Relaxed structures from a DFT study of these cases:
- MoCl5 adsorbed on a full inhibitor layer of butylphosphonic acid (bound by BuPO3H2 → PC4H10O3* + ½ H2; 5.6 per nm²) on bare TiN(100)
- the reaction MoCl5 → MoCl4* + Cl* at a full inhibitor layer of butylphosphonic acid (bound by BuPO3H2 → PC4H10O3* + ½ H2; 5.6 per nm²) on bare TiN(100)
- the reaction [C4H9O3P]H* + MoCl5 → [C4H9O3P]MoCl4* + HCl at a full inhibitor layer of butylphosphonic acid (bound by BuPO3H2 → PC4H10O3* + ½ H2; 5.6 per nm²) on bare TiN(100)
- MoCl5 adsorbed on a full inhibitor layer of butylphosphonic acid (bound by BuPO3H2 → PC4H10O3* + ½ H2; 5.6 per nm²), less one molecule per cell, on bare TiN(100)
- the reaction MoCl5 → MoCl4* + Cl* at a full inhibitor layer of butylphosphonic acid (bound by BuPO3H2 → PC4H10O3* + ½ H2; 5.6 per nm²), less one molecule per cell, on bare TiN(100)
- the reaction [C4H9O3P]H* + MoCl5 → [C4H9O3P]MoCl4* + HCl at a full inhibitor layer of butylphosphonic acid (bound by BuPO3H2 → PC4H10O3* + ½ H2; 5.6 per nm²), less one molecule per cell, on bare TiN(100)

They can include metastable forms and reference structures, such as a clean host or a free molecule. Learned potentials proposed many of the starting structures, and made any amorphous part.

A slab (C40Cl5H100MoN80O30P10Ti80, net moment 1.6 μB), relaxed in r2SCAN+rVV10 with the first 80 atoms held:
346
Lattice="13.3585 0 0 0 13.3585 0 0 0 32.5" pbc="T T F"
N 0 0 6
N 6.679 0 6
Ti 4.676 0.668 6
Ti 11.355 0.668 6
N 2.672 1.336 6
N 9.351 1.336 6
Ti 0.668 2.004 6
Ti 7.347 2.004 6
N 5.343 2.672 6
N 12.023 2.672 6
Ti 3.34 3.34 6
Ti 10.019 3.34 6
N 1.336 4.008 6
N 8.015 4.008 6
Ti 6.011 4.676 6
Ti 12.691 4.676 6
N 4.008 5.343 6
N 10.687 5.343 6
Ti 2.004 6.011 6
Ti 8.683 6.011 6
N 0 6.679 6
N 6.679 6.679 6
Ti 4.676 7.347 6
Ti 11.355 7.347 6
N 2.672 8.015 6
N 9.351 8.015 6
Ti 0.668 8.683 6
Ti 7.347 8.683 6
N 5.343 9.351 6
N 12.023 9.351 6
Ti 3.34 10.019 6
Ti 10.019 10.019 6
N 1.336 10.687 6
N 8.015 10.687 6
Ti 6.011 11.355 6
Ti 12.691 11.355 6
N 4.008 12.023 6
N 10.687 12.023 6
Ti 2.004 12.691 6
Ti 8.683 12.691 6
Ti 0 0 8.112
Ti 6.679 0 8.112
N 4.676 0.668 8.112
N 11.355 0.668 8.112
Ti 2.672 1.336 8.112
Ti 9.351 1.336 8.112
N 0.668 2.004 8.112
N 7.347 2.004 8.112
Ti 5.343 2.672 8.112
Ti 12.023 2.672 8.112
N 3.34 3.34 8.112
N 10.019 3.34 8.112
Ti 1.336 4.008 8.112
Ti 8.015 4.008 8.112
N 6.011 4.676 8.112
N 12.691 4.676 8.112
Ti 4.008 5.343 8.112
Ti 10.687 5.343 8.112
N 2.004 6.011 8.112
N 8.683 6.011 8.112
Ti 0 6.679 8.112
Ti 6.679 6.679 8.112
N 4.676 7.347 8.112
N 11.355 7.347 8.112
Ti 2.672 8.015 8.112
Ti 9.351 8.015 8.112
N 0.668 8.683 8.112
N 7.347 8.683 8.112
Ti 5.343 9.351 8.112
Ti 12.023 9.351 8.112
N 3.34 10.019 8.112
N 10.019 10.019 8.112
Ti 1.336 10.687 8.112
Ti 8.015 10.687 8.112
N 6.011 11.355 8.112
N 12.691 11.355 8.112
Ti 4.008 12.023 8.112
Ti 10.687 12.023 8.112
N 2.004 12.691 8.112
N 8.683 12.691 8.112
Ti 4.675 0.672 10.227
Ti 11.356 0.665 10.22
Ti 0.668 2.007 10.227
Ti 7.348 2.001 10.221
Ti 3.341 3.337 10.221
Ti 10.018 3.343 10.226
Ti 6.011 4.679 10.227
Ti 12.692 4.673 10.22
Ti 2.004 6.015 10.227
Ti 8.684 6.009 10.221
Ti 4.678 7.345 10.221
Ti 11.354 7.351 10.226
Ti 0.67 8.681 10.22
Ti 7.347 8.687 10.227
Ti 3.34 10.022 10.226
Ti 10.02 10.017 10.221
Ti 6.013 11.353 10.221
Ti 12.69 11.359 10.226
Ti 2.006 12.689 10.22
Ti 8.682 12.694 10.227
N 0.002 0.002 10.257
N 6.678 0 10.257
N 2.671 1.336 10.257
N 9.353 1.337 10.257
N 5.346 2.674 10.258
N 12.022 2.671 10.256
N 1.338 4.009 10.257
N 8.014 4.007 10.257
N 4.007 5.343 10.257
N 10.689 5.345 10.256
N -0.001 6.679 10.256
N 6.682 6.681 10.258
N 2.674 8.017 10.257
N 9.35 8.015 10.257
N 5.343 9.351 10.257
N 12.025 9.353 10.257
N 1.335 10.687 10.255
N 8.017 10.688 10.258
N 4.01 12.025 10.257
N 10.686 12.022 10.257
N 4.668 0.686 12.302
N 11.361 0.65 12.28
N 0.66 2.021 12.301
N 7.353 1.987 12.282
N 3.346 3.323 12.281
N 10.011 3.357 12.3
N 6.004 4.693 12.301
N 12.697 4.657 12.279
N 1.997 6.029 12.301
N 8.69 5.994 12.281
N 4.683 7.33 12.282
N 11.348 7.365 12.3
N 0.675 8.666 12.281
N 7.34 8.7 12.302
N 3.333 10.037 12.3
N 10.026 10.002 12.281
N 6.018 11.338 12.282
N 12.683 11.373 12.299
N 2.011 12.675 12.28
N 8.675 12.708 12.301
Ti -0.001 0.003 12.369
Ti 6.684 0 12.388
Ti 2.677 1.336 12.387
Ti 9.35 1.338 12.366
Ti 5.343 2.675 12.369
Ti 12.027 2.672 12.385
Ti 1.336 4.01 12.367
Ti 8.02 4.008 12.386
Ti 4.013 5.344 12.387
Ti 10.685 5.345 12.365
Ti 0.005 6.679 12.385
Ti 6.68 6.682 12.37
Ti 2.671 8.018 12.368
Ti 9.357 8.016 12.388
Ti 5.349 9.351 12.387
Ti 12.023 9.354 12.369
Ti 1.343 10.689 12.381
Ti 8.015 10.69 12.369
Ti 4.008 12.026 12.369
Ti 10.692 12.023 12.387
O 2.489 1.204 14.346
O 11.837 2.538 14.344
O 7.83 3.878 14.346
O 3.826 5.212 14.346
O 13.176 6.536 14.341
O 9.17 7.886 14.347
O 5.162 9.22 14.346
O 1.156 10.572 14.335
O 10.503 11.893 14.346
O 6.493 13.228 14.348
O 0.202 0.098 14.429
O 9.551 1.429 14.425
O 5.544 2.772 14.433
O 1.54 4.103 14.428
O 10.884 5.435 14.423
O 6.885 6.777 14.433
O 2.875 8.113 14.43
O 12.23 9.45 14.426
O 8.218 10.783 14.431
O 4.207 12.122 14.432
P 1.305 0.824 15.229
P 10.652 2.156 15.225
P 6.648 3.499 15.23
P 2.642 4.831 15.228
P 11.993 6.152 15.223
P 7.988 7.505 15.232
P 3.979 8.838 15.229
P 13.335 10.181 15.219
P 9.319 11.512 15.23
P 5.31 12.848 15.232
H 8.905 0.251 15.273
H 4.901 1.588 15.283
H 0.898 2.923 15.275
H 10.236 4.254 15.27
H 6.243 5.598 15.284
H 2.233 6.93 15.277
H 11.59 8.253 15.28
H 7.576 9.603 15.282
H 3.567 10.937 15.28
H 12.916 12.276 15.284
O 4.753 0.799 15.882
O 0.745 2.135 15.875
O 10.086 3.464 15.868
O 6.092 4.808 15.883
O 2.08 6.14 15.875
O 11.439 7.462 15.876
O 7.428 8.814 15.881
O 3.42 10.147 15.879
O 12.771 11.483 15.879
O 8.756 12.822 15.875
H 11.313 0.167 16.307
H 7.304 1.505 16.311
H 3.297 2.84 16.316
H 12.65 4.15 16.28
H 8.647 5.514 16.318
H 4.644 6.846 16.3
H 0.655 8.187 16.254
H 9.973 9.525 16.326
H 5.967 10.855 16.314
H 1.959 12.193 16.322
C 11.177 1.2 16.638
C 7.174 2.539 16.642
C 3.165 3.874 16.643
C 12.512 5.177 16.626
C 8.518 6.549 16.645
C 4.505 7.875 16.639
C 0.513 9.211 16.61
C 9.844 10.561 16.648
C 5.831 11.888 16.646
C 1.826 13.228 16.646
H 2.82 0.262 16.875
H 12.17 1.593 16.866
H 8.168 2.929 16.869
H 4.159 4.267 16.871
H 0.146 5.569 16.863
H 9.515 6.939 16.865
H 5.497 8.27 16.871
H 1.5 9.604 16.858
H 10.84 10.951 16.871
H 6.824 12.28 16.879
H 11.958 8.94 17.592
H 9.297 0.895 17.676
H 5.293 2.243 17.682
H 1.286 3.567 17.681
H 10.639 4.825 17.66
H 6.649 6.245 17.703
H 2.623 7.559 17.67
H 7.967 10.264 17.694
H 3.942 11.59 17.672
H 13.302 12.929 17.679
C 12.975 9.234 17.848
C 10.3 1.264 17.892
C 6.298 2.609 17.896
C 2.285 3.948 17.895
C 11.628 5.229 17.875
C 7.651 6.626 17.905
C 3.624 7.926 17.891
C 8.968 10.646 17.901
C 4.946 11.952 17.894
C 0.942 13.309 17.893
H 0.83 0.999 18.192
H 10.199 2.306 18.213
H 6.2 3.652 18.215
H 2.172 4.993 18.201
H 11.491 6.271 18.176
H 7.544 7.672 18.211
H 3.519 8.964 18.225
H 8.857 11.694 18.198
H 4.847 12.994 18.218
H 12.924 10.251 18.251
H 0.373 7.314 18.443
H 4.411 6.072 18.637
H 7.067 0.759 18.672
H 3.075 2.119 18.696
H 12.468 3.424 18.677
H 8.442 4.795 18.704
H 9.75 8.822 18.72
H 5.712 10.098 18.664
H 1.713 11.482 18.723
H 11.081 12.775 18.66
C 0.151 8.283 18.911
C 10.908 0.439 19.021
C 6.902 1.785 19.028
C 2.894 3.146 19.04
C 12.255 4.445 19.023
C 8.275 5.826 19.044
C 4.229 7.088 19.013
C 5.54 11.121 19.027
C 9.579 9.855 19.053
C 1.541 12.516 19.05
H 11.897 0.84 19.264
H 7.894 2.181 19.27
H 3.88 3.559 19.281
H 13.226 4.887 19.271
H 9.267 6.232 19.268
H 5.215 7.492 19.269
H 1.103 8.659 19.299
H 10.567 10.263 19.29
H 6.528 11.516 19.282
H 2.531 12.923 19.287
H 11.579 7.684 19.718
H 2.381 6.594 20.049
H 5.061 1.322 20.082
H 1.054 2.671 20.089
H 10.423 3.921 20.065
H 6.451 5.374 20.133
C 12.538 8.083 20.055
H 7.744 9.396 20.12
H 3.687 10.643 20.064
H 13.059 12.05 20.112
H 9.068 13.328 20.072
C 10.053 0.396 20.278
C 6.042 1.759 20.283
C 2.029 3.123 20.291
C 11.388 4.392 20.272
C 7.434 5.819 20.311
C 3.36 7.031 20.26
C 8.72 9.852 20.308
C 4.667 11.081 20.273
C 0.67 12.521 20.296
H 12.323 9.035 20.549
H 0.481 0.182 20.643
H 9.902 1.399 20.687
H 5.881 2.767 20.672
H 1.853 4.13 20.675
H 11.195 5.39 20.67
H 7.277 6.833 20.685
H 3.185 8.027 20.672
H 8.549 10.87 20.668
H 4.499 12.084 20.671
H 12.943 7.38 20.787
H 3.827 6.433 21.045
H 6.515 1.172 21.072
H 2.503 2.546 21.087
H 11.876 3.821 21.065
H 7.924 5.251 21.104
H 9.208 9.304 21.115
H 5.133 10.488 21.061
H 1.136 11.972 21.114
H 10.524 13.146 21.052
Cl 1.274 9.424 22.338
Cl 10.758 7.598 22.787
Cl 11.689 10.7 22.777
Cl 0.379 6.517 23.402
Mo 12.721 8.642 23.351
Cl 12.796 9.012 25.532

A slab (C40Cl5H100MoN80O30P10Ti80, net moment 1.7 μB), relaxed in r2SCAN+rVV10 with the first 80 atoms held:
346
Lattice="13.3585 0 0 0 13.3585 0 0 0 32.5" pbc="T T F"
N 0 0 6
N 6.679 0 6
Ti 4.676 0.668 6
Ti 11.355 0.668 6
N 2.672 1.336 6
N 9.351 1.336 6
Ti 0.668 2.004 6
Ti 7.347 2.004 6
N 5.343 2.672 6
N 12.023 2.672 6
Ti 3.34 3.34 6
Ti 10.019 3.34 6
N 1.336 4.008 6
N 8.015 4.008 6
Ti 6.011 4.676 6
Ti 12.691 4.676 6
N 4.008 5.343 6
N 10.687 5.343 6
Ti 2.004 6.011 6
Ti 8.683 6.011 6
N 0 6.679 6
N 6.679 6.679 6
Ti 4.676 7.347 6
Ti 11.355 7.347 6
N 2.672 8.015 6
N 9.351 8.015 6
Ti 0.668 8.683 6
Ti 7.347 8.683 6
N 5.343 9.351 6
N 12.023 9.351 6
Ti 3.34 10.019 6
Ti 10.019 10.019 6
N 1.336 10.687 6
N 8.015 10.687 6
Ti 6.011 11.355 6
Ti 12.691 11.355 6
N 4.008 12.023 6
N 10.687 12.023 6
Ti 2.004 12.691 6
Ti 8.683 12.691 6
Ti 0 0 8.112
Ti 6.679 0 8.112
N 4.676 0.668 8.112
N 11.355 0.668 8.112
Ti 2.672 1.336 8.112
Ti 9.351 1.336 8.112
N 0.668 2.004 8.112
N 7.347 2.004 8.112
Ti 5.343 2.672 8.112
Ti 12.023 2.672 8.112
N 3.34 3.34 8.112
N 10.019 3.34 8.112
Ti 1.336 4.008 8.112
Ti 8.015 4.008 8.112
N 6.011 4.676 8.112
N 12.691 4.676 8.112
Ti 4.008 5.343 8.112
Ti 10.687 5.343 8.112
N 2.004 6.011 8.112
N 8.683 6.011 8.112
Ti 0 6.679 8.112
Ti 6.679 6.679 8.112
N 4.676 7.347 8.112
N 11.355 7.347 8.112
Ti 2.672 8.015 8.112
Ti 9.351 8.015 8.112
N 0.668 8.683 8.112
N 7.347 8.683 8.112
Ti 5.343 9.351 8.112
Ti 12.023 9.351 8.112
N 3.34 10.019 8.112
N 10.019 10.019 8.112
Ti 1.336 10.687 8.112
Ti 8.015 10.687 8.112
N 6.011 11.355 8.112
N 12.691 11.355 8.112
Ti 4.008 12.023 8.112
Ti 10.687 12.023 8.112
N 2.004 12.691 8.112
N 8.683 12.691 8.112
Ti 4.674 0.672 10.226
Ti 11.358 0.665 10.221
Ti 0.668 2.006 10.227
Ti 7.348 2.001 10.22
Ti 3.341 3.337 10.221
Ti 10.018 3.342 10.226
Ti 6.01 4.679 10.226
Ti 12.692 4.672 10.22
Ti 2.004 6.015 10.226
Ti 8.684 6.008 10.22
Ti 4.678 7.345 10.22
Ti 11.354 7.351 10.225
Ti 0.669 8.681 10.22
Ti 7.347 8.687 10.226
Ti 3.339 10.024 10.225
Ti 10.021 10.017 10.22
Ti 6.014 11.353 10.221
Ti 12.691 11.359 10.227
Ti 2.005 12.689 10.221
Ti 8.683 12.694 10.226
N 0.003 0.002 10.26
N 6.678 -0.001 10.257
N 2.671 1.335 10.259
N 9.353 1.337 10.257
N 5.345 2.673 10.258
N 12.022 2.67 10.258
N 1.338 4.009 10.258
N 8.014 4.006 10.257
N 4.007 5.343 10.257
N 10.689 5.344 10.256
N -0.001 6.678 10.256
N 6.682 6.681 10.257
N 2.674 8.017 10.256
N 9.35 8.014 10.257
N 5.343 9.351 10.257
N 12.025 9.353 10.258
N 1.335 10.687 10.257
N 8.018 10.689 10.258
N 4.01 12.025 10.257
N 10.687 12.022 10.257
N 11.363 0.65 12.279
N 4.668 0.686 12.298
N 0.661 2.022 12.303
N 7.353 1.986 12.279
N 3.346 3.323 12.28
N 10.01 3.356 12.299
N 6.003 4.694 12.299
N 12.697 4.656 12.277
N 1.996 6.03 12.298
N 8.689 5.993 12.278
N 4.683 7.331 12.279
N 11.347 7.364 12.297
N 0.675 8.665 12.278
N 7.341 8.701 12.299
N 3.333 10.038 12.297
N 10.027 10.001 12.279
N 6.02 11.338 12.281
N 12.685 11.373 12.301
N 2.011 12.674 12.281
N 8.676 12.708 12.299
Ti 0.003 0.004 12.375
Ti 6.685 0.002 12.387
Ti 2.678 1.337 12.391
Ti 9.348 1.336 12.368
Ti 5.34 2.674 12.371
Ti 12.028 2.672 12.388
Ti 1.336 4.01 12.368
Ti 8.019 4.007 12.387
Ti 4.014 5.346 12.386
Ti 10.683 5.344 12.364
Ti 0.006 6.68 12.383
Ti 6.678 6.682 12.366
Ti 2.672 8.019 12.364
Ti 9.358 8.016 12.384
Ti 5.351 9.353 12.384
Ti 12.022 9.351 12.37
Ti 1.342 10.688 12.388
Ti 8.016 10.69 12.37
Ti 4.006 12.026 12.368
Ti 10.696 12.024 12.386
O 11.832 2.535 14.343
O 7.819 3.871 14.342
O 3.824 5.222 14.343
O 13.17 6.536 14.336
O 9.171 7.88 14.341
O 5.162 9.229 14.342
O 1.155 10.55 14.341
O 10.511 11.894 14.34
O 6.492 13.236 14.344
O 0.215 0.101 14.437
O 2.499 1.207 14.352
O 9.548 1.422 14.424
O 5.531 2.767 14.431
O 1.543 4.113 14.428
O 10.881 5.434 14.417
O 6.882 6.779 14.426
O 2.877 8.126 14.422
O 12.231 9.437 14.428
O 8.229 10.781 14.431
O 4.208 12.126 14.425
P 1.315 0.834 15.239
P 10.647 2.155 15.225
P 6.635 3.496 15.227
P 2.637 4.853 15.227
P 11.989 6.15 15.22
P 7.988 7.501 15.226
P 3.978 8.85 15.226
P 13.334 10.165 15.229
P 9.336 11.504 15.231
P 5.316 12.839 15.231
H 8.911 0.24 15.284
H 4.878 1.569 15.308
H 0.911 2.937 15.27
H 10.232 4.253 15.257
H 6.236 5.599 15.269
H 2.234 6.957 15.253
H 11.59 8.25 15.279
H 7.59 9.601 15.281
H 3.559 10.948 15.278
H 12.93 12.266 15.279
O 4.756 0.777 15.906
O 0.753 2.151 15.872
O 10.075 3.466 15.856
O 6.081 4.811 15.869
O 2.07 6.169 15.852
O 11.433 7.457 15.872
O 7.433 8.81 15.876
O 3.418 10.157 15.877
O 12.771 11.474 15.87
O 8.773 12.809 15.885
H 11.306 0.174 16.328
H 7.284 1.509 16.327
H 12.649 4.146 16.274
H 8.636 5.501 16.299
H 4.627 6.855 16.308
H 0.664 8.178 16.272
H 10.009 9.508 16.284
H 5.967 10.823 16.25
H 3.281 2.883 16.379
H 1.963 12.214 16.363
C 11.168 1.21 16.647
C 7.153 2.546 16.647
C 12.509 5.174 16.62
C 8.512 6.535 16.633
C 4.505 7.89 16.636
C 0.504 9.198 16.631
C 9.877 10.536 16.63
C 5.863 11.849 16.61
C 3.159 3.931 16.666
C 1.804 13.25 16.676
H 6.871 12.218 16.811
H 12.16 1.609 16.874
H 8.147 2.936 16.876
H 4.158 4.324 16.871
H 0.141 5.567 16.86
H 9.509 6.918 16.86
H 5.504 8.275 16.854
H 1.486 9.605 16.881
H 10.871 10.928 16.855
H 2.778 0.297 16.96
H 13.205 12.96 17.539
H 10.627 4.836 17.642
H 11.961 8.877 17.629
H 9.282 0.915 17.67
H 5.266 2.259 17.685
H 6.63 6.248 17.673
H 2.64 7.579 17.695
H 8.003 10.234 17.671
H 4.007 11.602 17.723
H 1.316 3.603 17.756
C 10.279 1.297 17.89
C 6.269 2.634 17.895
C 2.29 4.068 17.92
C 11.62 5.223 17.867
C 7.637 6.608 17.887
C 3.636 7.974 17.894
C 12.972 9.196 17.879
C 9.01 10.585 17.89
C 5.042 11.902 17.9
C 0.822 13.323 17.852
H 2.111 5.129 18.127
H 0.697 1.01 18.152
H 10.162 2.348 18.176
H 6.164 3.682 18.194
H 11.499 6.262 18.185
H 7.545 7.651 18.208
H 3.515 9.021 18.188
H 8.926 11.621 18.235
H 12.901 10.21 18.287
H 5.021 12.932 18.268
H 0.401 7.287 18.466
H 5.774 9.987 18.526
H 12.443 3.394 18.642
H 9.765 8.709 18.613
H 7.046 0.804 18.707
H 8.396 4.752 18.659
H 4.446 6.162 18.711
H 1.648 11.531 18.74
H 11.039 12.837 18.775
H 3.188 2.38 18.892
C 0.187 8.257 18.937
C 6.878 1.836 19.041
C 12.232 4.41 19.003
C 8.238 5.778 19.016
C 4.268 7.194 19.041
C 9.613 9.726 18.998
C 5.665 10.992 18.955
C 10.857 0.52 19.071
C 2.961 3.425 19.127
C 1.289 12.518 19.063
H 6.681 11.339 19.163
H 3.239 0.093 19.261
H 11.836 0.931 19.341
H 7.871 2.24 19.266
H 3.927 3.911 19.303
H 13.202 4.842 19.269
H 9.233 6.168 19.257
H 5.255 7.614 19.26
H 1.151 8.65 19.275
H 10.606 10.107 19.256
H 0.422 12.326 19.702
H 11.667 7.648 19.838
C 2.357 13.24 19.867
H 10.379 3.894 20.008
H 8.975 0.087 20.061
H 5.05 1.383 20.13
H 6.392 5.338 20.071
H 2.44 6.748 20.121
C 12.635 8.06 20.137
H 7.771 9.259 20.054
H 3.848 10.608 20.086
H 1.967 0.827 20.244
C 11.351 4.335 20.241
C 9.94 0.552 20.285
C 6.029 1.835 20.304
H 1.161 2.977 20.259
C 7.381 5.756 20.273
C 3.422 7.19 20.305
C 8.761 9.676 20.257
C 4.884 10.912 20.255
C 2.117 3.49 20.391
H 9.748 1.579 20.604
H 5.862 2.852 20.668
H 1.901 4.524 20.671
H 11.174 5.327 20.662
H 7.239 6.764 20.671
H 3.26 8.205 20.677
H 12.449 9.002 20.653
H 8.627 10.675 20.68
H 2.68 12.659 20.729
H 4.86 11.875 20.767
H 13.083 7.374 20.859
H 5.335 10.19 20.939
H 11.815 3.722 21.016
H 9.239 9.067 21.026
H 10.386 0.016 21.12
H 6.517 1.274 21.103
H 7.846 5.154 21.055
H 3.902 6.618 21.101
H 2.625 3.017 21.233
Cl 1.425 10.34 21.871
Cl 11.646 11.164 21.883
Cl 13.132 0.684 22.111
Mo 0.267 11.982 22.948
Cl 2.284 12.822 23.782
Cl 12.82 11.494 24.968
